Relaxed surfaces of La2NiO4 (P42/ncm)

Miller indices refer to the conventional cell with roughly a = 5.5 Å, c = 12.5 Å. A slab's termination, or an adsorbate's site, needn't be the most stable one. Unless it was free, the lattice is the bulk crystal's, which may come from another functional.

A (100) slab (16 La, 8 Ni and 32 O atoms), relaxed in r2SCAN+U with the first 24 atoms held:
56
Lattice="5.5488 0 0 0 12.4342 0 0 0 26.7375" pbc="T T F"
O 0.218 2.212 10.51
O 2.557 8.429 10.51
Ni 0 0 10.728
La 2.716 1.698 10.67
Ni 2.774 6.217 10.728
La 0.058 7.915 10.67
La 5.491 4.519 10.786
La 2.832 10.736 10.786
O 2.992 4.005 10.946
O 5.331 10.223 10.946
O 1.387 0 12.115
O 4.162 0.246 12.115
O 1.387 6.217 12.115
O 4.162 6.463 12.115
O 5.331 4.005 13.285
O 2.992 10.223 13.285
La 2.832 4.519 13.445
La 5.491 10.736 13.445
Ni 2.774 0 13.503
Ni 0 6.217 13.503
La 0.058 1.698 13.561
La 2.716 7.915 13.561
O 2.557 2.212 13.721
O 0.218 8.429 13.721
O 4.716 0.039 6.864
O 3.608 6.256 6.864
Ni 5.365 6.191 7.92
Ni 2.959 12.408 7.92
La 2.896 4.463 8.04
La 5.427 10.679 8.04
La 0.051 1.759 8.086
O 5.292 4.084 8.103
La 2.724 7.976 8.086
O 3.032 10.301 8.103
O 2.625 2.083 8.154
O 0.149 8.299 8.154
O 1.448 6.036 9.169
O 1.326 12.253 9.169
O 4.084 0.038 9.484
O 4.24 6.255 9.484
O 1.452 5.971 14.756
O 1.323 12.188 14.756
O 4.116 0.082 15.055
O 4.208 6.299 15.055
O 0.254 2.13 16.002
O 2.521 8.345 16.003
La 2.689 1.798 16.164
La 5.49 4.495 16.184
La 0.085 8.015 16.164
La 2.833 10.711 16.184
O 3.018 4.126 16.255
Ni 2.582 6.163 16.316
O 5.306 10.343 16.253
Ni 0.193 12.379 16.316
O 0.829 6.182 17.366
O 1.946 12.399 17.366

A (100) slab (16 La, 8 Ni and 32 O atoms), relaxed in r2SCAN+U with the first 16 atoms held:
56
Lattice="5.5488 0 0 0 12.4342 0 0 0 26.7375" pbc="T T F"
O 4.716 0.039 6.868
O 3.608 6.256 6.868
Ni 5.365 6.191 7.924
Ni 2.959 12.408 7.924
La 2.896 4.463 8.044
La 5.427 10.679 8.044
La 0.051 1.759 8.09
O 5.292 4.084 8.106
La 2.724 7.976 8.09
O 3.032 10.301 8.107
O 2.625 2.083 8.158
O 0.149 8.299 8.158
O 1.448 6.036 9.173
O 1.326 12.253 9.173
O 4.084 0.038 9.488
O 4.24 6.255 9.488
O 0.217 2.163 10.637
O 2.557 8.38 10.638
La 2.73 1.682 10.711
La 5.503 4.501 10.716
Ni 2.744 6.195 10.718
La 0.045 7.899 10.712
La 2.82 10.719 10.716
Ni 0.03 12.413 10.718
O 2.977 4.013 10.775
O 5.346 10.23 10.774
O 1.277 6.113 12.002
O 1.497 12.33 12.002
O 4.269 0.135 12.192
O 4.054 6.352 12.192
La 2.829 4.5 13.441
La 5.494 10.717 13.441
Ni 2.809 0.007 13.482
La 0.054 1.691 13.509
O 2.558 2.171 13.507
O 5.312 4.034 13.452
Ni 5.514 6.224 13.482
La 2.72 7.908 13.509
O 0.217 8.388 13.507
O 3.011 10.251 13.452
O 1.473 6.054 14.689
O 1.302 12.271 14.689
O 4.101 0.137 15.07
O 4.222 6.354 15.07
O 0.27 2.139 15.983
O 2.504 8.356 15.983
La 2.664 1.778 16.125
O 2.985 4.116 16.094
La 5.495 4.483 16.092
La 0.111 7.995 16.125
O 5.337 10.334 16.094
La 2.828 10.7 16.091
Ni 2.586 6.182 16.271
Ni 0.189 12.4 16.271
O 0.846 6.167 17.311
O 1.929 12.384 17.311

A (100) slab with H added as an adsorbate (1 H, 16 La, 8 Ni and 32 O atoms, net moment 1 μB), relaxed in r2SCAN+U with the first 16 atoms held:
57
Lattice="5.5488 0 0 0 12.4342 0 0 0 26.7375" pbc="T T F"
O 0.829 6.182 6.868
O 1.946 12.399 6.868
Ni 2.582 6.163 7.918
Ni 0.193 12.379 7.918
O 3.018 4.126 7.979
La 5.49 4.495 8.05
O 5.306 10.343 7.981
La 2.833 10.711 8.05
La 2.689 1.798 8.069
La 0.085 8.015 8.069
O 0.254 2.13 8.231
O 2.521 8.345 8.231
O 4.116 0.082 9.178
O 4.208 6.299 9.178
O 1.452 5.971 9.478
O 1.323 12.188 9.478
O 2.611 2.161 10.553
O 0.15 8.4 10.571
Ni 2.805 0.009 10.726
La 0.057 1.663 10.66
La 2.824 4.486 10.75
Ni 5.522 6.257 10.703
La 2.724 7.887 10.69
O 5.361 4.011 10.826
La 5.496 10.711 10.784
O 2.969 10.234 10.863
O 4.274 0.103 12.024
O 4.071 6.293 12.014
O 1.495 0.073 12.218
O 1.298 6.326 12.18
O 2.551 3.996 13.233
La 0.039 4.51 13.321
O 0.176 10.238 13.403
Ni 0.032 0.033 13.515
Ni 2.748 6.164 13.508
La 2.728 10.685 13.454
La 2.806 1.702 13.551
La 5.476 7.865 13.571
O 2.923 8.357 13.649
O 5.431 2.203 13.691
O 4.242 5.812 14.717
O 4.064 12.241 14.713
O 1.317 0.113 15.126
O 1.449 6.193 15.087
O 5.278 8.406 15.896
O 3.073 2.198 15.971
La 0.047 10.679 16.115
La 5.418 1.738 16.19
La 2.823 7.975 16.186
O 2.54 10.321 16.163
La 2.806 4.587 16.282
Ni 2.95 12.361 16.293
Ni 5.491 6.393 16.433
O 0.225 4.092 16.918
O 4.681 12.404 17.338
O 3.686 6.246 17.429
H 0.028 4.461 17.792

A (100) slab with H added as an adsorbate (1 H, 16 La, 8 Ni and 32 O atoms, net moment 1 μB), relaxed in r2SCAN+U with the first 16 atoms held:
57
Lattice="5.5488 0 0 0 12.4342 0 0 0 26.7375" pbc="T T F"
O 4.716 0.039 6.868
O 3.608 6.256 6.868
Ni 5.365 6.191 7.924
Ni 2.959 12.408 7.924
La 2.896 4.463 8.044
La 5.427 10.679 8.044
La 0.051 1.759 8.09
O 5.292 4.084 8.106
La 2.724 7.976 8.09
O 3.032 10.301 8.107
O 2.625 2.083 8.158
O 0.149 8.299 8.158
O 1.448 6.036 9.173
O 1.326 12.253 9.173
O 4.084 0.038 9.488
O 4.24 6.255 9.488
La 2.765 1.701 10.71
O 0.11 2.159 10.71
O 2.876 4.02 10.674
La 5.525 4.525 10.697
Ni 2.743 6.158 10.723
La 0.018 7.913 10.723
O 2.665 8.372 10.712
O 5.465 10.218 10.693
La 2.796 10.733 10.722
Ni 0.029 12.345 10.705
O 1.265 6.175 12.005
O 1.488 12.407 11.999
O 4.05 6.14 12.213
O 4.255 12.32 12.177
La 5.518 1.66 13.316
O 3.024 2.179 13.292
Ni 2.803 0.037 13.495
La 2.75 4.469 13.508
Ni 5.519 6.174 13.497
La 2.82 7.92 13.453
O 5.354 8.372 13.45
O 2.608 10.26 13.546
La 0.068 10.734 13.528
O 0.145 3.989 13.585
O 1.3 0.345 14.708
O 1.49 6.355 14.694
O 4.238 6.057 15.109
O 4.099 12.401 15.072
O 2.474 3.98 15.947
O 0.29 10.208 15.87
La 5.506 7.941 16.087
O 3 8.3 16.103
La 0.147 4.453 16.156
La 2.714 10.655 16.159
La 2.754 1.609 16.254
Ni 2.606 6.25 16.271
Ni 0.055 12.212 16.403
O 5.319 2.11 16.862
O 0.879 6.213 17.313
O 1.855 12.378 17.399
H 5.525 1.683 17.708

A (100) slab with H added as an adsorbate (1 H, 16 La, 8 Ni and 32 O atoms, net moment 1 μB), relaxed in r2SCAN+U with the first 16 atoms held:
57
Lattice="5.5488 0 0 0 12.4342 0 0 0 26.7375" pbc="T T F"
O 4.716 0.039 6.868
O 3.608 6.256 6.868
Ni 5.365 6.191 7.924
Ni 2.959 12.408 7.924
La 2.896 4.463 8.044
La 5.427 10.679 8.044
La 0.051 1.759 8.09
O 5.292 4.084 8.106
La 2.724 7.976 8.09
O 3.032 10.301 8.107
O 2.625 2.083 8.158
O 0.149 8.299 8.158
O 1.448 6.036 9.173
O 1.326 12.253 9.173
O 4.084 0.038 9.488
O 4.24 6.255 9.488
O 0.224 2.158 10.596
O 2.552 8.393 10.61
La 2.728 1.673 10.69
La 5.515 4.495 10.711
Ni 2.743 6.239 10.709
La 0.035 7.899 10.718
La 2.817 10.716 10.732
Ni 0.03 12.426 10.73
O 2.938 4.021 10.784
O 5.35 10.239 10.817
O 1.282 6.148 12.001
O 1.509 12.364 12.012
O 4.271 0.165 12.217
O 4.061 6.407 12.187
O 5.258 4.01 13.267
La 2.82 4.527 13.319
O 3.018 10.252 13.444
La 5.49 10.705 13.449
Ni 2.807 0.025 13.504
La 0.044 1.725 13.54
Ni 5.516 6.158 13.501
O 2.57 2.206 13.62
La 2.69 7.89 13.565
O 0.221 8.367 13.588
O 1.459 5.825 14.723
O 1.292 12.256 14.708
O 4.088 0.149 15.117
O 4.222 6.227 15.085
O 2.495 8.422 15.9
O 0.297 2.219 15.966
O 5.315 10.337 16.137
La 2.822 10.698 16.104
La 2.632 1.754 16.172
La 0.057 7.986 16.179
La 0.021 4.598 16.279
Ni 0.172 12.382 16.284
Ni 2.715 6.405 16.422
O 2.995 4.102 16.901
O 1.904 12.429 17.326
O 0.913 6.265 17.423
H 2.8 4.513 17.757

A (100) slab with H added as an adsorbate (1 H, 16 La, 8 Ni and 32 O atoms, net moment 1 μB), relaxed in r2SCAN+U with the first 16 atoms held:
57
Lattice="5.5488 0 0 0 12.4342 0 0 0 26.7375" pbc="T T F"
O 4.716 0.039 6.868
O 3.608 6.256 6.868
Ni 5.365 6.191 7.924
Ni 2.959 12.408 7.924
La 2.896 4.463 8.044
La 5.427 10.679 8.044
La 0.051 1.759 8.09
O 5.292 4.084 8.106
La 2.724 7.976 8.09
O 3.032 10.301 8.107
O 2.625 2.083 8.158
O 0.149 8.299 8.158
O 1.448 6.036 9.173
O 1.326 12.253 9.173
O 4.084 0.038 9.488
O 4.24 6.255 9.488
O 0.217 2.163 10.648
La 2.736 1.694 10.72
O 2.977 4.015 10.743
La 5.495 4.497 10.724
Ni 2.739 6.155 10.715
La 0.033 7.901 10.706
O 2.569 8.371 10.678
O 5.347 10.229 10.744
La 2.828 10.729 10.708
Ni 0.036 12.41 10.715
O 1.259 6.105 11.993
O 1.506 12.318 11.998
O 4.291 0.128 12.195
O 4.036 6.309 12.214
La 2.682 7.901 13.372
O 0.221 8.39 13.41
O 3.004 10.246 13.443
La 5.526 10.703 13.448
Ni 2.827 0.003 13.461
La 0.07 1.698 13.513
O 2.563 2.163 13.461
O 5.34 4.048 13.503
La 2.798 4.509 13.515
Ni 5.501 6.237 13.506
O 1.453 6.171 14.714
O 1.347 12.289 14.694
O 4.155 0.106 15.058
O 4.201 6.411 15.216
O 3.113 3.94 15.912
H 3.182 7.55 15.852
O 0.312 2.116 16.009
O 2.704 8.412 16
La 2.682 1.724 16.125
La 5.514 4.469 16.117
O 5.449 10.275 16.052
La 2.915 10.746 16.068
La 0.269 7.881 16.198
Ni 0.243 12.355 16.279
Ni 2.694 5.711 16.626
O 1.959 12.316 17.339
O 0.947 6.096 17.42

A (100) slab with H added as an adsorbate (1 H, 16 La, 8 Ni and 32 O atoms, net moment 1 μB), relaxed in r2SCAN+U with the first 16 atoms held:
57
Lattice="5.5488 0 0 0 12.4342 0 0 0 26.7375" pbc="T T F"
O 0.829 6.182 6.868
O 1.946 12.399 6.868
Ni 2.582 6.163 7.918
Ni 0.193 12.379 7.918
O 3.018 4.126 7.979
La 5.49 4.495 8.05
O 5.306 10.343 7.981
La 2.833 10.711 8.05
La 2.689 1.798 8.069
La 0.085 8.015 8.069
O 0.254 2.13 8.231
O 2.521 8.345 8.231
O 4.116 0.082 9.178
O 4.208 6.299 9.178
O 1.452 5.971 9.478
O 1.323 12.188 9.478
O 0.225 8.383 10.626
La 0.056 1.686 10.678
O 2.556 2.165 10.655
Ni 5.523 6.192 10.714
La 2.714 7.893 10.682
Ni 2.806 12.398 10.714
O 5.285 4.009 10.765
La 2.842 4.504 10.761
O 3.03 10.221 10.78
La 5.488 10.709 10.762
O 4.265 0.129 12.008
O 4.093 6.354 12.04
O 1.305 6.101 12.167
O 1.493 12.306 12.192
La 2.725 1.68 13.448
O 0.247 2.152 13.501
O 2.983 4.016 13.456
La 5.492 4.496 13.501
Ni 2.75 6.21 13.477
La 0.033 7.866 13.516
O 2.528 8.368 13.538
O 5.343 10.225 13.45
La 2.821 10.693 13.479
Ni 0.035 12.421 13.478
O 4.075 0.096 14.69
O 4.152 6.337 14.836
O 1.419 6.007 14.963
O 1.337 12.268 15.077
O 5.23 3.994 15.949
O 2.584 2.128 16.035
O 0.311 8.346 15.992
O 3.043 10.213 15.988
La 0.044 1.717 16.084
La 2.889 4.433 16.081
La 2.684 7.924 16.074
La 5.434 10.645 16.102
Ni 2.96 0.009 16.265
Ni 0.037 6.183 16.359
O 4.661 0.025 17.317
O 3.923 6.271 17.565
H 4.107 6.243 18.505

A (100) slab with H added as an adsorbate (1 H, 16 La, 8 Ni and 32 O atoms, net moment 1 μB), relaxed in r2SCAN+U with the first 16 atoms held:
57
Lattice="5.5488 0 0 0 12.4342 0 0 0 26.7375" pbc="T T F"
O 4.716 0.039 6.868
O 3.608 6.256 6.868
Ni 5.365 6.191 7.924
Ni 2.959 12.408 7.924
La 2.896 4.463 8.044
La 5.427 10.679 8.044
La 0.051 1.759 8.09
O 5.292 4.084 8.106
La 2.724 7.976 8.09
O 3.032 10.301 8.107
O 2.625 2.083 8.158
O 0.149 8.299 8.158
O 1.448 6.036 9.173
O 1.326 12.253 9.173
O 4.084 0.038 9.488
O 4.24 6.255 9.488
O 0.223 2.163 10.629
O 2.561 8.384 10.647
La 2.727 1.678 10.709
La 5.506 4.499 10.711
Ni 2.744 6.198 10.717
La 0.04 7.908 10.712
La 2.824 10.724 10.721
Ni 0.025 12.405 10.717
O 2.976 4.01 10.776
O 5.339 10.229 10.756
O 1.275 6.113 12
O 1.464 12.324 12.032
O 4.247 0.131 12.168
O 4.053 6.353 12.194
O 5.312 4.032 13.444
La 2.828 4.494 13.426
Ni 2.799 0 13.476
La 0.062 1.68 13.519
O 2.558 2.17 13.512
Ni 5.515 6.22 13.476
La 2.722 7.917 13.495
O 0.218 8.394 13.502
O 3.013 10.252 13.473
La 5.513 10.743 13.49
O 1.476 6.063 14.685
O 1.395 12.263 14.829
O 4.13 0.168 14.964
O 4.214 6.344 15.076
O 0.314 2.192 15.939
O 2.508 8.41 15.969
O 5.227 10.273 16
La 2.662 1.76 16.082
O 2.977 4.058 16.056
La 5.507 4.474 16.082
La 0.112 7.982 16.1
La 2.862 10.703 16.067
Ni 2.592 6.156 16.262
Ni 5.512 12.415 16.357
O 0.893 6.157 17.313
O 1.627 12.341 17.563
H 1.44 12.366 18.503
